Relaxed structures: I4/mmm Ba4As2O(101) on Fm-3m MgO(100)

2 cells of Ba4As2O(101) on 11 of MgO(100), with [1-1-1] along [01-2]; the film is strained by +4.2% and +0.0% in the plane and −0.8% along its normal. The learned potential PET-MAD placed the film on the substrate, for up to three pairs of terminations. DFT then relaxed up to 6 Å on each side of the interface, with the rest of the substrate held and the rest of the film rigid, and the same atoms of each slab alone.

The strained slab of I4/mmm Ba4As2O(101) alone (20 As, 40 Ba and 10 O atoms), relaxed in r2SCAN+rVV10:
70
Lattice="2.9591 8.8772 0 -8.8772 5.9181 0 0 0 36" pbc="T T F"
Ba -2.45 8.004 6.603
Ba -6.886 10.961 6.603
O -0.789 6.117 6.744
O -5.225 9.074 6.744
Ba -1.935 4.188 7.824
Ba -6.372 7.146 7.824
As -0.863 10.358 8.515
As -5.302 13.317 8.514
Ba 0.286 7.261 8.804
Ba -4.151 10.221 8.806
As 0.938 3.687 9.522
As -3.501 6.646 9.524
Ba -0.809 1.123 10.589
Ba -5.247 4.082 10.591
O 0.316 7.402 11.391
Ba -1.812 8.979 11.387
O -4.122 10.362 11.391
Ba -6.251 11.938 11.387
Ba -1.202 5.226 12.203
Ba -5.641 8.185 12.203
As -2.999 2.653 13.116
As -7.438 5.612 13.116
Ba 0.901 8.205 13.789
Ba -3.537 11.164 13.789
As -2.587 7.838 14.462
As -7.025 10.797 14.462
Ba 0.046 2.302 15.373
Ba -4.393 5.261 15.373
O 1.323 8.812 16.23
Ba -0.897 10.287 16.232
O -3.116 11.771 16.23
Ba -5.336 13.246 16.232
Ba -0.358 6.432 17.089
Ba -4.797 9.391 17.089
As -2.155 3.859 18.002
As -6.594 6.818 18.002
Ba 1.745 9.411 18.674
Ba -2.693 12.37 18.674
As -1.742 9.044 19.348
As -6.181 12.003 19.348
Ba 0.89 3.508 20.259
Ba -3.549 6.467 20.259
O -0.792 1.14 21.116
Ba -3.012 2.616 21.117
O -5.231 4.099 21.116
Ba -7.451 5.575 21.117
Ba 0.486 7.638 21.974
Ba -3.953 10.597 21.974
As -1.311 5.064 22.887
As -5.75 8.023 22.887
Ba -0.37 1.74 23.56
Ba -4.808 4.699 23.56
As -0.898 10.249 24.233
As -5.337 13.209 24.233
Ba -2.769 7.626 25.222
Ba -7.207 10.585 25.222
Ba -2.127 3.891 25.987
Ba -6.566 6.851 25.987
O 0.133 2.455 26.156
O -4.306 5.414 26.156
Ba 1.301 8.771 26.611
Ba -3.138 11.73 26.611
As -0.434 6.233 27.831
As -4.872 9.192 27.831
As -3.176 2.34 28.593
As -7.615 5.299 28.593
Ba 0.182 2.567 28.695
Ba -4.256 5.526 28.695
Ba -1.875 8.833 29.433
Ba -6.314 11.792 29.433

The interface (20 As, 40 Ba, 99 Mg and 109 O atoms), relaxed in r2SCAN+rVV10:
268
Lattice="2.9591 8.8772 0 -8.8772 5.9181 0 0 0 56" pbc="T T F"
O -1.482 1.479 6.92
Mg -2.962 2.959 6.936
Mg -0.003 2.959 6.936
O -4.441 4.438 6.92
O -1.482 4.438 6.92
O 1.477 4.438 6.92
Mg -5.921 5.918 6.936
Mg -2.962 5.918 6.936
Mg -0.003 5.918 6.936
O -7.4 7.397 6.92
O -4.441 7.397 6.92
O -1.482 7.397 6.92
O 1.477 7.397 6.92
Mg -5.921 8.877 6.936
Mg -2.962 8.877 6.936
Mg -0.003 8.877 6.936
Mg 2.956 8.877 6.936
O -4.441 10.357 6.92
O -1.482 10.357 6.92
Mg -5.921 11.836 6.936
Mg -2.962 11.836 6.936
O -4.441 13.316 6.92
Mg -1.482 1.479 9.024
O -2.962 2.958 9.043
O -0.003 2.958 9.043
Mg -4.441 4.439 9.024
Mg -1.482 4.438 9.024
Mg 1.477 4.439 9.024
O -5.921 5.918 9.043
O -2.962 5.918 9.043
O -0.003 5.918 9.043
Mg -7.4 7.397 9.024
Mg -4.441 7.397 9.024
Mg -1.482 7.397 9.024
Mg 1.477 7.397 9.024
O -5.921 8.877 9.043
O -2.962 8.877 9.043
O -0.003 8.877 9.043
O 2.956 8.877 9.043
Mg -4.441 10.357 9.024
Mg -1.482 10.357 9.024
O -5.921 11.836 9.043
O -2.962 11.836 9.043
Mg -4.441 13.316 9.024
O -1.481 1.479 11.136
Mg -2.961 2.959 11.118
Mg -0.002 2.959 11.118
O -4.44 4.438 11.136
O -1.481 4.438 11.136
O 1.478 4.438 11.136
Mg -5.92 5.918 11.118
Mg -2.961 5.918 11.118
Mg -0.002 5.918 11.118
O -7.399 7.397 11.136
O -4.44 7.397 11.136
O -1.481 7.397 11.136
O 1.478 7.397 11.136
Mg -5.92 8.877 11.118
Mg -2.961 8.877 11.118
Mg -0.002 8.877 11.118
Mg 2.957 8.877 11.118
O -4.44 10.356 11.136
O -1.481 10.356 11.136
Mg -5.92 11.836 11.118
Mg -2.961 11.836 11.118
O -4.44 13.315 11.136
O 0 0 13.219
Mg -1.48 1.48 13.219
O -2.959 2.959 13.219
O 0 2.959 13.219
Mg -4.439 4.439 13.219
Mg -1.479 4.439 13.219
Mg 1.48 4.439 13.219
O -5.918 5.918 13.219
O -2.959 5.918 13.219
O 0 5.918 13.219
Mg -7.398 7.398 13.219
Mg -4.439 7.398 13.219
Mg -1.479 7.398 13.219
Mg 1.48 7.398 13.219
O -5.918 8.877 13.219
O -2.959 8.877 13.219
O 0 8.877 13.219
Mg -4.439 10.357 13.219
Mg -1.479 10.357 13.219
O -5.918 11.836 13.219
O -2.959 11.836 13.219
Mg -4.439 13.316 13.219
Mg 0 0 15.311
O -1.48 1.48 15.311
Mg -2.959 2.959 15.311
Mg 0 2.959 15.311
O -4.439 4.439 15.311
O -1.479 4.439 15.311
O 1.48 4.439 15.311
Mg -5.918 5.918 15.311
Mg -2.959 5.918 15.311
Mg 0 5.918 15.311
O -7.398 7.398 15.311
O -4.439 7.398 15.311
O -1.479 7.398 15.311
O 1.48 7.398 15.311
Mg -5.918 8.877 15.311
Mg -2.959 8.877 15.311
Mg 0 8.877 15.311
O -4.439 10.357 15.311
O -1.479 10.357 15.311
Mg -5.918 11.836 15.311
Mg -2.959 11.836 15.311
O -4.439 13.316 15.311
O 0 0 17.403
Mg -1.48 1.48 17.403
O -2.959 2.959 17.403
O 0 2.959 17.403
Mg -4.439 4.439 17.403
Mg -1.479 4.439 17.403
Mg 1.48 4.439 17.403
O -5.918 5.918 17.403
O -2.959 5.918 17.403
O 0 5.918 17.403
Mg -7.398 7.398 17.403
Mg -4.439 7.398 17.403
Mg -1.479 7.398 17.403
Mg 1.48 7.398 17.403
O -5.918 8.877 17.403
O -2.959 8.877 17.403
O 0 8.877 17.403
Mg -4.439 10.357 17.403
Mg -1.479 10.357 17.403
O -5.918 11.836 17.403
O -2.959 11.836 17.403
Mg -4.439 13.316 17.403
O -1.484 1.482 19.506
Mg -2.961 2.961 19.507
Mg -0.001 2.966 19.502
O -4.439 4.439 19.503
O -1.48 4.435 19.509
O 1.478 4.44 19.504
Mg -5.916 5.92 19.501
Mg -2.952 5.921 19.502
Mg -0.002 5.923 19.511
O -7.398 7.4 19.5
O -4.44 7.395 19.503
O -1.477 7.399 19.506
O 1.478 7.404 19.508
Mg -5.917 8.883 19.499
Mg -2.953 8.872 19.51
Mg -0.005 8.874 19.506
Mg 2.954 8.878 19.494
O -4.438 10.359 19.504
O -1.476 10.358 19.507
Mg -5.924 11.836 19.506
Mg -2.957 11.832 19.495
O -4.438 13.316 19.498
O 0.005 0.014 21.57
Mg -1.49 1.489 21.593
O -2.97 2.957 21.62
O -0.004 2.954 21.611
Mg -4.438 4.443 21.593
Mg -1.452 4.467 21.626
Mg 1.464 4.46 21.624
O -5.93 5.912 21.613
O -2.96 5.904 21.59
O 0.002 5.927 21.602
Mg -7.378 7.416 21.583
Mg -4.425 7.412 21.605
Mg 1.452 7.376 21.628
O -5.924 8.873 21.59
O -2.947 8.879 21.599
O -0.002 8.886 21.633
Mg -4.427 10.333 21.605
Mg -1.501 10.332 21.622
O -5.921 11.85 21.602
O -2.948 11.843 21.589
Mg -4.446 13.318 21.58
Mg -1.473 7.399 21.654
Mg -8.849 5.961 23.548
Mg -2.96 5.944 23.61
Mg -3.012 11.858 23.594
O -1.464 1.468 23.712
Mg -2.927 2.959 23.677
Mg -0.012 2.992 23.692
Mg -5.91 5.914 23.748
O -4.462 7.359 23.654
Mg -5.873 8.89 23.664
Mg -0.026 8.871 23.707
O -7.378 10.322 23.694
O -4.43 10.386 23.676
Mg -5.924 11.801 23.691
O -4.462 13.335 23.716
O -4.438 4.417 23.8
O -1.514 4.443 23.772
O -7.404 7.412 23.84
O -1.479 7.389 23.756
O 1.534 7.455 23.808
O -1.486 10.399 23.875
Mg -3.024 8.821 24.012
Mg 0.028 5.902 24.075
Ba 2.329 8.104 26.488
Ba -1.969 11.117 26.556
As 0.588 5.63 26.93
As -3.741 8.615 26.9
Ba -2.658 5.395 26.978
Ba -7.16 8.317 26.971
As -2.039 1.81 28.028
As -6.534 4.817 28.038
Ba -5.327 11.011 29.027
Ba -0.894 8.075 29.085
O -2.502 5.733 29.524
O -6.912 8.738 29.505
Ba -4.764 7.149 29.61
Ba -0.341 4.156 29.659
Ba -8.571 6.323 30.544
Ba -4.17 3.421 30.567
As 1.398 6.694 31.446
As -3.041 9.653 31.446
Ba -2.099 6.328 32.118
Ba -6.538 9.287 32.118
As -1.149 3.002 32.792
As -5.587 5.961 32.792
Ba 0.004 9.303 33.703
Ba -4.434 12.262 33.703
Ba 0.541 5.451 34.561
O -1.678 6.935 34.559
Ba -3.898 8.411 34.561
O -6.117 9.894 34.559
Ba -3.359 4.555 35.418
Ba -7.797 7.514 35.418
As 2.242 7.9 36.331
As -2.197 10.859 36.331
Ba -1.255 7.534 37.003
Ba -5.694 10.493 37.003
As -0.304 4.208 37.677
As -4.743 7.167 37.677
Ba -2.111 1.631 38.588
Ba -6.55 4.59 38.588
Ba 1.385 6.657 39.446
O -0.834 8.141 39.445
Ba -3.054 9.616 39.446
O -5.272 11.1 39.445
Ba -2.515 5.761 40.303
Ba -6.953 8.72 40.303
As -4.312 3.187 41.217
As -8.75 6.146 41.217
Ba -0.411 8.74 41.889
Ba -4.85 11.699 41.889
As 0.54 5.413 42.563
As -3.899 8.373 42.563
Ba -1.267 2.837 43.474
Ba -5.705 5.796 43.474
Ba 2.229 7.863 44.332
O 0.01 9.347 44.331
Ba -2.21 10.822 44.332
O -4.428 12.306 44.331
Ba -1.657 6.943 45.077
Ba -6.096 9.902 45.077
As -3.425 4.335 46.124
As -7.863 7.294 46.124
Ba 0.166 9.633 46.91
Ba -4.273 12.592 46.91
As 1.324 6.554 47.223
As -3.114 9.513 47.223
Ba -0.551 3.837 47.864
Ba -4.99 6.796 47.864
O -1.681 1.905 48.934
O -6.12 4.865 48.934
Ba -0.069 0.052 49.123
Ba -4.508 3.011 49.123

The strained slab of I4/mmm Ba4As2O(101) alone (20 As, 40 Ba and 10 O atoms), relaxed in r2SCAN+rVV10:
70
Lattice="2.9591 8.8772 0 -8.8772 5.9181 0 0 0 36" pbc="T T F"
Ba 2.344 8.165 6.616
Ba -2.095 11.123 6.615
Ba -2.64 5.51 7.309
Ba -7.075 8.47 7.309
As 0.692 5.742 7.373
As -3.747 8.701 7.378
As -2.082 1.871 8.169
As -6.518 4.83 8.162
Ba -0.858 8.173 9.387
Ba -5.288 11.134 9.389
O -2.584 5.67 9.847
O -7.025 8.627 9.848
Ba -0.354 4.192 9.979
Ba -4.798 7.144 9.98
Ba -4.129 3.436 10.791
Ba -8.579 6.401 10.789
As 1.392 6.724 11.76
As -3.047 9.683 11.76
Ba -2.105 6.359 12.433
Ba -6.544 9.318 12.433
As -1.155 3.032 13.107
As -5.593 5.991 13.107
Ba -0.002 9.333 14.018
Ba -4.441 12.292 14.018
Ba 0.535 5.482 14.876
O -1.684 6.965 14.874
Ba -3.904 8.441 14.876
O -6.123 9.924 14.874
Ba -3.365 4.585 15.733
Ba -7.803 7.544 15.733
As 2.236 7.93 16.646
As -2.203 10.889 16.646
Ba -1.261 7.564 17.318
Ba -5.7 10.523 17.318
As -0.311 4.238 17.992
As -4.749 7.197 17.992
Ba -2.117 1.662 18.903
Ba -6.556 4.621 18.903
Ba 1.379 6.688 19.761
O -0.84 8.171 19.76
Ba -3.06 9.647 19.761
O -5.278 11.13 19.76
Ba -2.521 5.791 20.618
Ba -6.959 8.75 20.618
As -4.318 3.218 21.531
As -8.756 6.177 21.531
Ba -0.417 8.77 22.204
Ba -4.856 11.729 22.204
As 0.534 5.444 22.878
As -3.905 8.403 22.878
Ba -1.273 2.867 23.789
Ba -5.711 5.827 23.789
Ba 2.223 7.893 24.647
O 0.004 9.377 24.645
Ba -2.216 10.852 24.647
O -4.434 12.336 24.645
Ba -1.663 6.973 25.392
Ba -6.102 9.932 25.392
As -3.431 4.365 26.439
As -7.869 7.324 26.439
Ba 0.16 9.663 27.225
Ba -4.279 12.622 27.225
As 1.318 6.584 27.538
As -3.12 9.543 27.538
Ba -0.557 3.867 28.179
Ba -4.996 6.826 28.179
O -1.688 1.936 29.249
O -6.126 4.895 29.249
Ba -0.075 0.082 29.438
Ba -4.514 3.041 29.438
